Relaxed structures from a DFT study of these cases:
- MoO2Cl2 adsorbed on a full inhibitor layer of 1,2,4-triazole (bound by triazole → C2H3N3*; 2.6 per nm²) on bare Mo(110)
- the reaction MoO2Cl2 → MoO2Cl* + Cl* at a full inhibitor layer of 1,2,4-triazole (bound by triazole → C2H3N3*; 2.6 per nm²) on bare Mo(110)
- MoO2Cl2 adsorbed on a full inhibitor layer of 1,2,4-triazole (bound by triazole → C2H3N3*; 2.6 per nm²), less one molecule per cell, on bare Mo(110)
- the reaction MoO2Cl2 → MoO2Cl* + Cl* at a full inhibitor layer of 1,2,4-triazole (bound by triazole → C2H3N3*; 2.6 per nm²), less one molecule per cell, on bare Mo(110)

They can include metastable forms and reference structures, such as a clean host or a free molecule. Learned potentials proposed many of the starting structures, and made any amorphous part.

A slab (C8Cl2H12Mo89N12O2), relaxed in r2SCAN+rVV10 with the first 44 atoms held:
125
Lattice="12.9631 0 0 -6.1003 11.8623 0 0 0 25" pbc="T T F"
Mo 6.482 0 6
Mo 9.15 0.539 6
Mo 11.819 1.078 6
Mo 1.525 1.618 6
Mo 4.194 2.157 6
Mo 6.863 2.696 6
Mo 9.532 3.235 6
Mo -0.762 3.774 6
Mo 1.906 4.314 6
Mo 4.575 4.853 6
Mo 7.244 5.392 6
Mo -3.05 5.931 6
Mo -0.381 6.47 6
Mo 2.288 7.01 6
Mo 4.957 7.549 6
Mo 7.625 8.088 6
Mo -2.669 8.627 6
Mo 0 9.166 6
Mo 2.669 9.706 6
Mo 5.338 10.245 6
Mo -4.957 10.784 6
Mo -2.288 11.323 6
Mo 0 0 8.223
Mo 2.669 0.539 8.223
Mo 5.338 1.078 8.223
Mo 8.007 1.618 8.223
Mo 10.676 2.157 8.223
Mo 0.381 2.696 8.223
Mo 3.05 3.235 8.223
Mo 5.719 3.774 8.223
Mo 8.388 4.314 8.223
Mo -1.906 4.853 8.223
Mo 0.763 5.392 8.223
Mo 3.431 5.931 8.223
Mo 6.1 6.47 8.223
Mo 8.769 7.01 8.223
Mo -1.525 7.549 8.223
Mo 1.144 8.088 8.223
Mo 3.813 8.627 8.223
Mo 6.482 9.166 8.223
Mo -3.813 9.706 8.223
Mo -1.144 10.245 8.223
Mo 1.525 10.784 8.223
Mo 4.194 11.323 8.223
Mo 6.871 2.665 10.406
Mo 9.524 3.248 10.436
Mo -0.763 3.771 10.442
Mo 1.909 4.303 10.43
Mo 7.268 5.366 10.414
Mo 7.618 8.054 10.429
Mo -2.686 8.64 10.426
Mo 0.032 9.157 10.44
Mo 2.66 9.728 10.428
Mo 5.354 10.219 10.441
Mo -4.94 10.776 10.446
Mo -2.282 11.333 10.446
Mo 9.15 0.554 10.505
Mo 11.806 1.075 10.475
Mo 1.49 1.649 10.487
Mo 4.155 2.177 10.466
Mo 4.585 4.873 10.458
Mo -3.017 5.964 10.48
Mo -0.379 6.46 10.473
Mo 2.288 7.013 10.467
Mo 4.958 7.546 10.475
Mo 0.37 11.849 10.499
Mo 8.399 4.357 12.5
Mo 5.787 3.737 12.617
Mo 0.763 5.424 12.588
Mo 6.187 6.452 12.648
Mo 3.744 8.687 12.594
Mo -3.936 9.68 12.553
Mo 6.776 11.832 12.576
Mo 2.676 0.498 12.744
Mo 5.359 1.201 12.664
Mo 8.019 1.661 12.689
Mo 10.684 2.307 12.702
Mo 0.436 2.654 12.74
Mo 3.048 3.347 12.652
Mo 3.387 5.952 12.667
Mo 8.812 7.002 12.675
Mo -1.509 7.682 12.67
Mo 1.176 8.096 12.653
Mo 6.458 9.144 12.683
Mo -1.165 10.184 12.68
Mo 1.445 10.807 12.709
Mo 4.109 11.225 12.73
Mo -1.895 4.725 12.798
N 12.134 1.48 13.932
N -0.056 6.91 13.94
N -2.71 10.611 13.931
O 2.056 2.171 14.001
N 4.48 4.135 14.143
N 9.317 1.848 14.339
N 4.774 6.467 14.269
N -2.861 7.319 14.325
N 5.065 8.815 14.307
N 0.023 10.886 14.349
C 5.342 5.194 14.48
C 11.845 0.34 14.627
C 9.367 0.459 14.627
C -0.381 5.751 14.609
C -2.832 5.944 14.649
C 5.579 7.559 14.611
C 5.781 0.378 14.671
C -2.738 11.71 14.714
N 4.434 0.774 14.756
N -1.657 5.253 14.843
N 4.47 11.652 14.788
H 9.217 2.467 15.139
H -3.002 7.973 15.089
H 4.997 9.504 15.053
H 0.057 10.251 15.147
H 0.376 5.272 15.237
H 8.583 0.059 15.272
H 9.317 5.562 15.266
H 6.476 11.82 15.343
H 6.417 0.918 15.374
H 5.944 5.056 15.378
Mo 3.333 2.981 15.45
H 6.206 7.442 15.493
H -3.489 11.835 15.489
O 2.4 4.298 15.874
Cl 5.245 3.05 16.832
Cl 2.32 1.581 17.116

A slab (C8Cl2H12Mo89N12O2), relaxed in r2SCAN+rVV10 with the first 44 atoms held:
125
Lattice="12.9631 0 0 -6.1003 11.8623 0 0 0 25" pbc="T T F"
Mo 6.482 0 6
Mo 9.15 0.539 6
Mo 11.819 1.078 6
Mo 1.525 1.618 6
Mo 4.194 2.157 6
Mo 6.863 2.696 6
Mo 9.532 3.235 6
Mo -0.762 3.774 6
Mo 1.906 4.314 6
Mo 4.575 4.853 6
Mo 7.244 5.392 6
Mo -3.05 5.931 6
Mo -0.381 6.47 6
Mo 2.288 7.01 6
Mo 4.957 7.549 6
Mo 7.625 8.088 6
Mo -2.669 8.627 6
Mo 0 9.166 6
Mo 2.669 9.706 6
Mo 5.338 10.245 6
Mo -4.957 10.784 6
Mo -2.288 11.323 6
Mo 0 0 8.223
Mo 2.669 0.539 8.223
Mo 5.338 1.078 8.223
Mo 8.007 1.618 8.223
Mo 10.676 2.157 8.223
Mo 0.381 2.696 8.223
Mo 3.05 3.235 8.223
Mo 5.719 3.774 8.223
Mo 8.388 4.314 8.223
Mo -1.906 4.853 8.223
Mo 0.763 5.392 8.223
Mo 3.431 5.931 8.223
Mo 6.1 6.47 8.223
Mo 8.769 7.01 8.223
Mo -1.525 7.549 8.223
Mo 1.144 8.088 8.223
Mo 3.813 8.627 8.223
Mo 6.482 9.166 8.223
Mo -3.813 9.706 8.223
Mo -1.144 10.245 8.223
Mo 1.525 10.784 8.223
Mo 4.194 11.323 8.223
Mo 1.512 1.637 10.408
Mo 4.19 2.175 10.438
Mo 6.854 2.668 10.412
Mo 9.517 3.248 10.445
Mo 7.259 5.368 10.425
Mo 7.637 8.055 10.45
Mo -2.693 8.644 10.442
Mo 0.026 9.17 10.425
Mo 2.674 9.743 10.416
Mo 5.37 10.211 10.436
Mo -4.949 10.763 10.444
Mo 9.153 0.563 10.501
Mo 11.79 1.043 10.454
Mo -0.748 3.768 10.466
Mo 1.923 4.293 10.477
Mo 4.575 4.857 10.474
Mo -3.025 5.963 10.491
Mo -0.385 6.468 10.47
Mo 2.278 7.013 10.466
Mo 4.958 7.54 10.484
Mo -2.282 11.35 10.462
Mo 0.366 11.853 10.509
Mo 2.656 0.518 12.547
Mo 8.356 4.336 12.502
Mo -0.009 0.025 12.554
Mo 0.347 2.611 12.579
Mo 5.642 3.765 12.634
Mo 1.244 8.148 12.57
Mo 3.814 8.69 12.61
Mo -3.872 9.701 12.629
Mo 7.949 1.647 12.664
Mo 2.892 3.28 12.743
Mo 3.439 5.995 12.683
Mo 6.234 6.46 12.673
Mo 8.871 6.99 12.71
Mo -1.479 7.659 12.671
Mo 6.52 9.143 12.663
Mo -1.157 10.16 12.681
Mo 1.49 10.797 12.698
Mo 4.151 11.234 12.72
Mo 5.329 1.252 12.77
Mo 10.58 2.304 12.793
Mo -1.918 4.689 12.785
Mo 0.841 5.428 12.773
N 4.191 4.356 13.93
N 0.05 7.167 13.921
N -2.669 10.89 13.918
O 1.266 3.721 14
N 12.033 1.551 14.077
N 4.816 6.495 14.301
N 5.17 8.811 14.316
N 0.149 10.611 14.347
N 9.206 1.723 14.358
N -2.705 7.039 14.362
C 11.771 0.206 14.451
C 5.156 5.147 14.533
C 3.683 0.201 14.588
C 9.32 0.332 14.617
C 5.662 7.547 14.641
C 6.131 0.124 14.675
N -1.098 5.218 14.742
C -2.458 5.679 14.691
C 0.041 6.089 14.721
N 4.931 0.761 14.818
N 4.429 11.559 14.798
H 6.474 11.574 15.013
H 5.08 9.5 15.061
H 0.248 9.967 15.127
H 2.897 0.644 15.207
H 9.178 2.319 15.182
H -2.759 7.679 15.152
H 2.455 11.733 15.237
H 6.895 0.561 15.314
Mo -0.596 3.182 15.419
H 5.635 4.865 15.472
H 9.878 5.22 15.453
H 0.737 5.974 15.546
H 6.288 7.426 15.523
O 10.885 3.022 16.178
Cl 0.851 1.495 16.309
Cl 0.407 4.399 17.215

A slab (C8Cl2H12Mo89N12O2), relaxed in r2SCAN+rVV10 with the first 44 atoms held:
125
Lattice="12.9631 0 0 -6.1003 11.8623 0 0 0 25" pbc="T T F"
Mo 6.482 0 6
Mo 9.15 0.539 6
Mo 11.819 1.078 6
Mo 1.525 1.618 6
Mo 4.194 2.157 6
Mo 6.863 2.696 6
Mo 9.532 3.235 6
Mo -0.762 3.774 6
Mo 1.906 4.314 6
Mo 4.575 4.853 6
Mo 7.244 5.392 6
Mo -3.05 5.931 6
Mo -0.381 6.47 6
Mo 2.288 7.01 6
Mo 4.957 7.549 6
Mo 7.625 8.088 6
Mo -2.669 8.627 6
Mo 0 9.166 6
Mo 2.669 9.706 6
Mo 5.338 10.245 6
Mo -4.957 10.784 6
Mo -2.288 11.323 6
Mo 0 0 8.223
Mo 2.669 0.539 8.223
Mo 5.338 1.078 8.223
Mo 8.007 1.618 8.223
Mo 10.676 2.157 8.223
Mo 0.381 2.696 8.223
Mo 3.05 3.235 8.223
Mo 5.719 3.774 8.223
Mo 8.388 4.314 8.223
Mo -1.906 4.853 8.223
Mo 0.763 5.392 8.223
Mo 3.431 5.931 8.223
Mo 6.1 6.47 8.223
Mo 8.769 7.01 8.223
Mo -1.525 7.549 8.223
Mo 1.144 8.088 8.223
Mo 3.813 8.627 8.223
Mo 6.482 9.166 8.223
Mo -3.813 9.706 8.223
Mo -1.144 10.245 8.223
Mo 1.525 10.784 8.223
Mo 4.194 11.323 8.223
Mo 4.176 2.155 10.438
Mo 6.861 2.664 10.42
Mo 9.512 3.243 10.43
Mo -0.776 3.776 10.43
Mo 1.915 4.305 10.434
Mo 7.264 5.367 10.407
Mo 7.623 8.061 10.427
Mo -2.69 8.645 10.422
Mo 0.019 9.151 10.441
Mo 5.354 10.212 10.445
Mo 9.155 0.561 10.483
Mo 11.805 1.086 10.458
Mo 1.481 1.648 10.457
Mo 4.582 4.875 10.463
Mo -3.024 5.967 10.468
Mo -0.377 6.47 10.47
Mo 2.29 7.034 10.51
Mo 4.958 7.549 10.502
Mo 2.654 9.709 10.461
Mo -4.931 10.78 10.45
Mo -2.282 11.34 10.466
Mo 0.374 11.848 10.489
Mo 8.376 4.342 12.486
Mo 12.873 0.008 12.583
Mo 3.056 3.28 12.576
Mo 5.739 3.767 12.62
Mo 0.747 5.391 12.613
Mo 6.514 9.172 12.635
Mo -3.889 9.714 12.595
Mo 1.467 10.822 12.632
Mo 2.623 0.526 12.714
Mo 5.377 1.215 12.692
Mo 8.002 1.633 12.704
Mo 10.68 2.273 12.693
Mo 0.416 2.708 12.744
Mo 3.43 5.922 12.681
Mo 6.226 6.425 12.658
Mo 8.803 7.01 12.653
Mo -1.526 7.671 12.671
Mo -1.153 10.142 12.676
Mo 4.107 11.223 12.706
Mo -1.941 4.716 12.759
Mo 1.161 8.013 12.757
Mo 3.751 8.753 12.753
N 12.148 1.523 13.94
N -0.16 6.82 13.941
N -2.662 10.745 13.95
O 1.973 2.182 13.994
N 4.274 4.3 14.131
N 9.347 1.798 14.34
N 4.85 6.527 14.285
N -2.907 7.305 14.317
N 5.299 8.853 14.307
N 0.158 10.674 14.299
C 5.321 5.201 14.481
C 6.107 0.183 14.61
C 9.456 0.412 14.642
C 11.923 0.38 14.649
C -2.94 5.918 14.593
C 5.723 7.565 14.617
C 3.64 0.017 14.669
N 4.845 0.741 14.672
C -0.504 5.703 14.65
N -1.782 5.197 14.825
N 4.569 11.64 14.793
Cl 2.37 8.528 14.856
H 9.293 2.429 15.136
H -3.044 7.938 15.098
H 5.185 9.532 15.058
H 0.372 10.048 15.072
Mo 2.796 3.535 15.235
H 9.19 5.555 15.199
H 6.823 0.628 15.303
H 0.216 5.281 15.342
H 2.581 11.834 15.269
H 12.66 0.046 15.382
H 5.864 4.996 15.406
H 2.949 0.284 15.469
H 6.354 7.412 15.492
O 3.492 2.517 16.379
Cl 2.241 5.404 16.474

A slab (C8Cl2H12Mo89N12O2), relaxed in r2SCAN+rVV10 with the first 44 atoms held:
125
Lattice="12.9631 0 0 -6.1003 11.8623 0 0 0 25" pbc="T T F"
Mo 6.482 0 6
Mo 9.15 0.539 6
Mo 11.819 1.078 6
Mo 1.525 1.618 6
Mo 4.194 2.157 6
Mo 6.863 2.696 6
Mo 9.532 3.235 6
Mo -0.762 3.774 6
Mo 1.906 4.314 6
Mo 4.575 4.853 6
Mo 7.244 5.392 6
Mo -3.05 5.931 6
Mo -0.381 6.47 6
Mo 2.288 7.01 6
Mo 4.957 7.549 6
Mo 7.625 8.088 6
Mo -2.669 8.627 6
Mo 0 9.166 6
Mo 2.669 9.706 6
Mo 5.338 10.245 6
Mo -4.957 10.784 6
Mo -2.288 11.323 6
Mo 0 0 8.223
Mo 2.669 0.539 8.223
Mo 5.338 1.078 8.223
Mo 8.007 1.618 8.223
Mo 10.676 2.157 8.223
Mo 0.381 2.696 8.223
Mo 3.05 3.235 8.223
Mo 5.719 3.774 8.223
Mo 8.388 4.314 8.223
Mo -1.906 4.853 8.223
Mo 0.763 5.392 8.223
Mo 3.431 5.931 8.223
Mo 6.1 6.47 8.223
Mo 8.769 7.01 8.223
Mo -1.525 7.549 8.223
Mo 1.144 8.088 8.223
Mo 3.813 8.627 8.223
Mo 6.482 9.166 8.223
Mo -3.813 9.706 8.223
Mo -1.144 10.245 8.223
Mo 1.525 10.784 8.223
Mo 4.194 11.323 8.223
Mo 1.484 1.628 10.435
Mo 4.167 2.157 10.433
Mo 6.861 2.668 10.42
Mo 9.512 3.237 10.425
Mo 1.903 4.321 10.44
Mo 7.263 5.363 10.41
Mo 7.62 8.059 10.444
Mo -2.695 8.65 10.422
Mo 0.019 9.162 10.433
Mo 2.661 9.717 10.449
Mo 5.357 10.213 10.447
Mo -4.93 10.773 10.444
Mo 9.154 0.558 10.479
Mo 11.806 1.077 10.45
Mo -0.76 3.786 10.459
Mo 4.594 4.883 10.453
Mo -3.035 5.963 10.465
Mo -0.389 6.479 10.47
Mo 2.278 7.034 10.522
Mo 4.959 7.549 10.505
Mo -2.282 11.339 10.469
Mo 0.373 11.852 10.498
Mo 3.07 3.268 12.493
Mo 8.383 4.329 12.498
Mo 5.691 3.778 12.649
Mo -1.502 7.66 12.644
Mo 6.517 9.169 12.644
Mo -3.873 9.716 12.589
Mo 1.481 10.827 12.64
Mo 6.796 11.857 12.581
Mo 2.594 0.549 12.715
Mo 5.371 1.228 12.698
Mo 7.994 1.655 12.702
Mo 10.682 2.259 12.686
Mo 0.429 2.649 12.718
Mo -1.961 4.723 12.733
Mo 3.434 5.922 12.709
Mo 6.236 6.402 12.663
Mo 8.822 7.001 12.679
Mo 1.175 8.083 12.716
Mo -1.158 10.167 12.673
Mo 4.109 11.217 12.712
Mo 0.807 5.353 12.808
Mo 3.787 8.753 12.759
N 12.144 1.501 13.931
N -0.091 6.958 13.915
N -2.661 10.773 13.949
O 2.053 2.24 13.993
N 4.111 4.298 14.036
N 9.346 1.786 14.334
N 4.845 6.453 14.29
N -2.849 7.278 14.32
N 5.331 8.768 14.325
N 0.138 10.726 14.293
C 5.185 5.092 14.505
C 6.064 0.232 14.624
C 9.446 0.399 14.64
C 11.915 0.366 14.647
C -2.794 5.893 14.617
C 3.621 0.039 14.68
N -1.56 5.245 14.7
C 5.718 7.467 14.654
N 4.801 0.778 14.761
C -0.335 5.944 14.785
Cl 2.38 8.595 14.834
N 4.56 11.624 14.791
Mo 1.887 4.027 14.92
H 9.316 2.418 15.13
H -2.983 7.916 15.099
H 5.216 9.442 15.081
H 0.319 10.091 15.069
H 6.799 0.683 15.291
H 9.404 5.501 15.289
H 2.573 11.828 15.275
H 12.651 0.039 15.383
H 2.865 0.325 15.414
H 5.667 4.833 15.449
H 6.334 7.303 15.537
H 0.169 5.943 15.748
O 0.633 3.503 15.925
Cl 2.755 5.547 16.495

A slab (C6Cl2H9Mo89N9O2), relaxed in r2SCAN+rVV10 with the first 44 atoms held:
117
Lattice="12.9631 0 0 -6.1003 11.8623 0 0 0 22.5" pbc="T T F"
Mo 6.482 0 6
Mo 9.15 0.539 6
Mo 11.819 1.078 6
Mo 1.525 1.618 6
Mo 4.194 2.157 6
Mo 6.863 2.696 6
Mo 9.532 3.235 6
Mo -0.762 3.774 6
Mo 1.906 4.314 6
Mo 4.575 4.853 6
Mo 7.244 5.392 6
Mo -3.05 5.931 6
Mo -0.381 6.47 6
Mo 2.288 7.01 6
Mo 4.957 7.549 6
Mo 7.625 8.088 6
Mo -2.669 8.627 6
Mo 0 9.166 6
Mo 2.669 9.706 6
Mo 5.338 10.245 6
Mo -4.957 10.784 6
Mo -2.288 11.323 6
Mo 0 0 8.223
Mo 2.669 0.539 8.223
Mo 5.338 1.078 8.223
Mo 8.007 1.618 8.223
Mo 10.676 2.157 8.223
Mo 0.381 2.696 8.223
Mo 3.05 3.235 8.223
Mo 5.719 3.774 8.223
Mo 8.388 4.314 8.223
Mo -1.906 4.853 8.223
Mo 0.763 5.392 8.223
Mo 3.431 5.931 8.223
Mo 6.1 6.47 8.223
Mo 8.769 7.01 8.223
Mo -1.525 7.549 8.223
Mo 1.144 8.088 8.223
Mo 3.813 8.627 8.223
Mo 6.482 9.166 8.223
Mo -3.813 9.706 8.223
Mo -1.144 10.245 8.223
Mo 1.525 10.784 8.223
Mo 4.194 11.323 8.223
Mo 6.884 2.693 10.397
Mo 9.523 3.252 10.441
Mo 1.926 4.3 10.447
Mo 7.264 5.382 10.414
Mo 7.616 8.057 10.424
Mo -2.695 8.645 10.434
Mo 0.013 9.156 10.449
Mo 2.658 9.724 10.441
Mo -4.947 10.768 10.446
Mo 9.151 0.553 10.517
Mo 11.801 1.066 10.461
Mo 1.496 1.608 10.462
Mo 4.168 2.183 10.462
Mo -0.738 3.761 10.455
Mo 4.575 4.87 10.483
Mo -3.018 5.961 10.473
Mo -0.378 6.458 10.463
Mo 2.276 7.024 10.461
Mo 4.946 7.55 10.486
Mo 5.348 10.223 10.456
Mo -2.277 11.349 10.458
Mo 0.392 11.85 10.481
Mo 8.395 4.39 12.516
Mo 12.892 0.026 12.587
Mo 5.397 1.208 12.561
Mo 0.434 2.68 12.637
Mo 5.733 3.853 12.607
Mo 0.756 5.422 12.592
Mo 1.176 8.069 12.648
Mo 3.74 8.68 12.608
Mo -3.933 9.69 12.552
Mo 2.66 0.521 12.711
Mo 8.043 1.723 12.741
Mo 10.681 2.306 12.699
Mo 2.982 3.195 12.677
Mo 3.388 5.948 12.694
Mo 6.197 6.494 12.664
Mo 8.803 7.034 12.67
Mo -1.522 7.641 12.664
Mo 6.459 9.172 12.671
Mo -1.165 10.173 12.657
Mo 1.434 10.786 12.717
Mo 4.079 11.251 12.726
Mo -1.913 4.746 12.797
N -0.777 1.556 13.931
N 4.21 4.362 13.889
N -0.074 6.91 13.947
O -2.825 10.611 14.005
N 4.771 6.512 14.296
N -2.876 7.307 14.328
N 5.1 8.84 14.313
O 0.101 10.579 14.311
N 9.424 1.884 14.359
Mo 4.753 0.079 14.522
C 5.157 5.172 14.505
C 11.928 0.405 14.626
C -0.393 5.747 14.61
C 5.608 7.579 14.631
C 9.46 0.503 14.667
C -2.845 5.93 14.653
N 4.556 11.685 14.774
N -1.665 5.244 14.857
Cl 6.418 1.832 15.029
H 5.039 9.546 15.045
Cl 2.78 1.533 15.067
H 9.3 2.513 15.148
H -2.978 7.963 15.097
H 0.366 5.271 15.236
H 8.671 0.116 15.312
H 9.304 5.549 15.271
H 12.654 0.062 15.366
H 5.645 4.887 15.439
H 6.233 7.464 15.515

A slab (C6Cl2H9Mo89N9O2), relaxed in r2SCAN+rVV10 with the first 44 atoms held:
117
Lattice="12.9631 0 0 -6.1003 11.8623 0 0 0 22.5" pbc="T T F"
Mo 6.482 0 6
Mo 9.15 0.539 6
Mo 11.819 1.078 6
Mo 1.525 1.618 6
Mo 4.194 2.157 6
Mo 6.863 2.696 6
Mo 9.532 3.235 6
Mo -0.762 3.774 6
Mo 1.906 4.314 6
Mo 4.575 4.853 6
Mo 7.244 5.392 6
Mo -3.05 5.931 6
Mo -0.381 6.47 6
Mo 2.288 7.01 6
Mo 4.957 7.549 6
Mo 7.625 8.088 6
Mo -2.669 8.627 6
Mo 0 9.166 6
Mo 2.669 9.706 6
Mo 5.338 10.245 6
Mo -4.957 10.784 6
Mo -2.288 11.323 6
Mo 0 0 8.223
Mo 2.669 0.539 8.223
Mo 5.338 1.078 8.223
Mo 8.007 1.618 8.223
Mo 10.676 2.157 8.223
Mo 0.381 2.696 8.223
Mo 3.05 3.235 8.223
Mo 5.719 3.774 8.223
Mo 8.388 4.314 8.223
Mo -1.906 4.853 8.223
Mo 0.763 5.392 8.223
Mo 3.431 5.931 8.223
Mo 6.1 6.47 8.223
Mo 8.769 7.01 8.223
Mo -1.525 7.549 8.223
Mo 1.144 8.088 8.223
Mo 3.813 8.627 8.223
Mo 6.482 9.166 8.223
Mo -3.813 9.706 8.223
Mo -1.144 10.245 8.223
Mo 1.525 10.784 8.223
Mo 4.194 11.323 8.223
Mo 1.496 1.624 10.427
Mo 6.866 2.675 10.41
Mo 9.515 3.258 10.431
Mo -0.749 3.763 10.444
Mo 1.924 4.301 10.439
Mo 7.255 5.372 10.42
Mo 2.281 7.008 10.444
Mo 7.629 8.07 10.446
Mo 5.359 10.22 10.446
Mo -4.935 10.782 10.447
Mo 9.154 0.562 10.482
Mo 11.805 1.069 10.462
Mo 4.182 2.15 10.477
Mo 4.581 4.857 10.478
Mo -3.026 5.963 10.474
Mo -0.372 6.471 10.468
Mo 4.946 7.546 10.492
Mo -2.686 8.645 10.454
Mo 0.007 9.142 10.469
Mo 2.643 9.717 10.463
Mo -2.285 11.331 10.457
Mo 0.369 11.858 10.475
Mo 8.368 4.356 12.514
Mo 12.902 0.031 12.565
Mo 0.397 2.702 12.64
Mo 2.944 3.241 12.62
Mo 5.683 3.798 12.614
Mo 0.729 5.453 12.587
Mo 3.778 8.656 12.604
Mo -3.865 9.691 12.605
Mo 1.553 10.828 12.591
Mo 2.61 0.633 12.706
Mo 5.376 1.113 12.687
Mo 8.005 1.649 12.654
Mo 10.655 2.301 12.682
Mo 3.363 5.968 12.692
Mo 6.189 6.467 12.665
Mo 8.795 6.997 12.66
Mo -1.539 7.565 12.658
Mo 6.497 9.163 12.683
Mo -1.157 10.256 12.651
Mo 4.142 11.246 12.722
Mo -1.943 4.718 12.774
Mo 1.144 8.112 12.774
N 12.149 1.544 13.93
N 4.166 4.336 13.897
N -0.108 6.836 13.963
N 9.309 1.873 14.319
N 4.759 6.489 14.294
N -2.896 7.171 14.312
N 5.119 8.816 14.315
O -2.544 9.799 14.314
C 5.13 5.14 14.498
C 11.854 0.385 14.597
C 9.378 0.492 14.627
C -0.402 5.673 14.637
C 5.61 7.545 14.632
O 2.386 0.62 14.726
C -2.853 5.805 14.655
Cl 0.624 9.823 14.678
Mo -2.12 11.625 14.686
N 4.481 11.695 14.79
N -1.666 5.14 14.863
H -2.913 7.872 15.049
H 9.2 2.502 15.11
H 5.04 9.507 15.058
H 8.583 0.083 15.248
Cl 5.735 1.289 15.257
H 0.36 5.229 15.28
H 9.291 5.411 15.259
H 6.504 11.828 15.271
H 5.613 4.86 15.437
H 6.232 7.423 15.517

A slab (C6Cl2H9Mo89N9O2), relaxed in r2SCAN+rVV10 with the first 44 atoms held:
117
Lattice="12.9631 0 0 -6.1003 11.8623 0 0 0 22.5" pbc="T T F"
Mo 6.482 0 6
Mo 9.15 0.539 6
Mo 11.819 1.078 6
Mo 1.525 1.618 6
Mo 4.194 2.157 6
Mo 6.863 2.696 6
Mo 9.532 3.235 6
Mo -0.762 3.774 6
Mo 1.906 4.314 6
Mo 4.575 4.853 6
Mo 7.244 5.392 6
Mo -3.05 5.931 6
Mo -0.381 6.47 6
Mo 2.288 7.01 6
Mo 4.957 7.549 6
Mo 7.625 8.088 6
Mo -2.669 8.627 6
Mo 0 9.166 6
Mo 2.669 9.706 6
Mo 5.338 10.245 6
Mo -4.957 10.784 6
Mo -2.288 11.323 6
Mo 0 0 8.223
Mo 2.669 0.539 8.223
Mo 5.338 1.078 8.223
Mo 8.007 1.618 8.223
Mo 10.676 2.157 8.223
Mo 0.381 2.696 8.223
Mo 3.05 3.235 8.223
Mo 5.719 3.774 8.223
Mo 8.388 4.314 8.223
Mo -1.906 4.853 8.223
Mo 0.763 5.392 8.223
Mo 3.431 5.931 8.223
Mo 6.1 6.47 8.223
Mo 8.769 7.01 8.223
Mo -1.525 7.549 8.223
Mo 1.144 8.088 8.223
Mo 3.813 8.627 8.223
Mo 6.482 9.166 8.223
Mo -3.813 9.706 8.223
Mo -1.144 10.245 8.223
Mo 1.525 10.784 8.223
Mo 4.194 11.323 8.223
Mo 4.155 2.188 10.433
Mo 6.875 2.687 10.397
Mo 9.527 3.259 10.431
Mo 7.261 5.381 10.42
Mo 7.625 8.066 10.44
Mo -2.691 8.645 10.436
Mo 0.015 9.153 10.448
Mo 5.348 10.218 10.449
Mo -2.28 11.339 10.448
Mo 9.15 0.554 10.498
Mo 11.809 1.069 10.473
Mo 1.493 1.621 10.47
Mo -0.749 3.758 10.458
Mo 1.916 4.293 10.459
Mo 4.579 4.867 10.478
Mo -3.018 5.964 10.483
Mo -0.379 6.453 10.474
Mo 2.279 7.022 10.462
Mo 4.951 7.551 10.493
Mo 2.656 9.726 10.451
Mo -4.938 10.769 10.454
Mo 0.39 11.84 10.451
Mo 8.378 4.384 12.508
Mo 5.369 1.198 12.555
Mo 8.001 1.673 12.646
Mo 5.736 3.828 12.625
Mo 0.769 5.409 12.595
Mo 1.18 8.065 12.646
Mo 3.745 8.676 12.609
Mo -3.898 9.734 12.569
Mo -1.145 10.153 12.645
Mo 6.774 11.854 12.563
Mo 2.674 0.526 12.699
Mo 10.639 2.323 12.706
Mo 0.444 2.607 12.734
Mo 3.021 3.245 12.655
Mo 3.403 5.935 12.706
Mo 6.205 6.495 12.67
Mo 8.82 7.023 12.681
Mo -1.528 7.662 12.685
Mo 6.48 9.167 12.683
Mo 1.427 10.838 12.709
Mo 4.077 11.229 12.739
Mo -1.911 4.73 12.805
N 12.081 1.482 13.923
N 4.248 4.366 13.911
N -0.066 6.899 13.938
O -2.71 10.822 14.01
N 9.269 1.866 14.33
N 4.791 6.517 14.305
N -2.868 7.299 14.349
N 5.107 8.849 14.314
O 0.103 10.541 14.345
C 5.182 5.182 14.529
Mo 4.975 0.128 14.614
C 11.773 0.327 14.593
C 9.299 0.478 14.623
C -0.386 5.733 14.6
C 5.624 7.591 14.629
Cl 2.162 2.038 14.725
C -2.831 5.922 14.668
N 4.398 11.667 14.804
N -1.656 5.233 14.862
H 9.109 2.478 15.125
H -2.987 7.945 15.123
H 5.012 9.536 15.059
H 0.376 5.259 15.225
H 8.501 0.092 15.259
H 9.316 5.533 15.278
H 6.422 11.755 15.26
H 5.669 4.905 15.465
H 6.251 7.481 15.513
Cl 5.811 1.501 16.287
